Relaxed surfaces of La2InO2 (I4/mmm)

Miller indices refer to the conventional cell with roughly a = 4.1 Å, c = 14.2 Å. A slab's termination, or an adsorbate's site, needn't be the most stable one. Unless it was free, the lattice is the bulk crystal's, which may come from another functional.

A (001) slab with N added as an adsorbate (4 In, 8 La, 1 N and 8 O atoms, net moment 0.9 μB), relaxed in RPBE with the first 14 atoms held:
21
Lattice="5.9046 0 0 0 11.8102 0 0 0 22.7671" pbc="T T F"
In 0 0.582 6.751
In 2.952 2.829 6.9
La 0 8.98 8.734
La 2.952 0.218 8.943
La 2.952 5.631 9.06
La 0 2.923 9.183
O 1.473 7.341 9.74
O 4.431 7.341 9.74
O 1.494 10.312 9.836
O 4.411 10.312 9.836
O 1.458 1.505 10.435
O 4.446 1.505 10.435
O 1.479 4.476 10.53
O 4.426 4.476 10.53
La 2.784 8.821 11.211
La 5.871 11.613 11.247
La 0.064 6.323 11.328
La 2.965 2.899 11.515
N 0.937 8.121 12.456
In 3.223 11.517 13.646
In 0.612 9.673 13.982

A (001) slab with N added as an adsorbate (4 In, 8 La, 1 N and 8 O atoms, net moment 1 μB), relaxed in RPBE with the first 14 atoms held:
21
Lattice="5.9046 0 0 0 11.8102 0 0 0 22.7671" pbc="T T F"
In 0 0.582 6.751
In 2.952 2.829 6.9
La 0 8.98 8.734
La 2.952 0.218 8.943
La 2.952 5.631 9.06
La 0 2.923 9.183
O 1.473 7.341 9.74
O 4.431 7.341 9.74
O 1.494 10.312 9.836
O 4.411 10.312 9.836
O 1.458 1.505 10.435
O 4.446 1.505 10.435
O 1.479 4.476 10.53
O 4.426 4.476 10.53
La 0.001 6.21 11.178
La 2.875 8.968 11.218
La 0.11 11.53 11.388
La 2.972 2.871 11.5
N 1.688 10.354 12.756
In 0.031 8.89 13.452
In 3.292 11.477 13.709

A (001) slab (4 In, 8 La and 8 O atoms), relaxed in RPBE with the first 14 atoms held:
20
Lattice="5.9046 0 0 0 11.8102 0 0 0 22.7671" pbc="T T F"
In 0 0.582 6.751
In 2.952 2.829 6.9
La 0 8.98 8.734
La 2.952 0.218 8.943
La 2.952 5.631 9.06
La 0 2.923 9.183
O 1.473 7.341 9.74
O 4.431 7.341 9.74
O 1.494 10.312 9.836
O 4.411 10.312 9.836
O 1.458 1.505 10.435
O 4.446 1.505 10.435
O 1.479 4.476 10.53
O 4.426 4.476 10.53
La 2.952 8.892 11.086
La 5.904 6.182 11.211
La 0 11.598 11.33
La 2.954 2.838 11.535
In 5.904 8.98 13.372
In 2.966 11.231 13.521

A (001) slab with C added as an adsorbate (1 C, 4 In, 8 La and 8 O atoms, net moment 0.8 μB), relaxed in RPBE with the first 14 atoms held:
21
Lattice="5.9046 0 0 0 11.8102 0 0 0 22.7671" pbc="T T F"
In 0 0.582 6.751
In 2.952 2.829 6.9
La 0 8.98 8.734
La 2.952 0.218 8.943
La 2.952 5.631 9.06
La 0 2.923 9.183
O 1.473 7.341 9.74
O 4.431 7.341 9.74
O 1.494 10.312 9.836
O 4.411 10.312 9.836
O 1.458 1.505 10.435
O 4.446 1.505 10.435
O 1.479 4.476 10.53
O 4.426 4.476 10.53
La 5.899 6.188 11.197
La 2.898 8.933 11.171
La 0.078 11.566 11.371
La 2.97 2.865 11.516
C 1.616 10.264 12.917
In 0.022 8.849 13.438
In 3.203 11.507 13.666
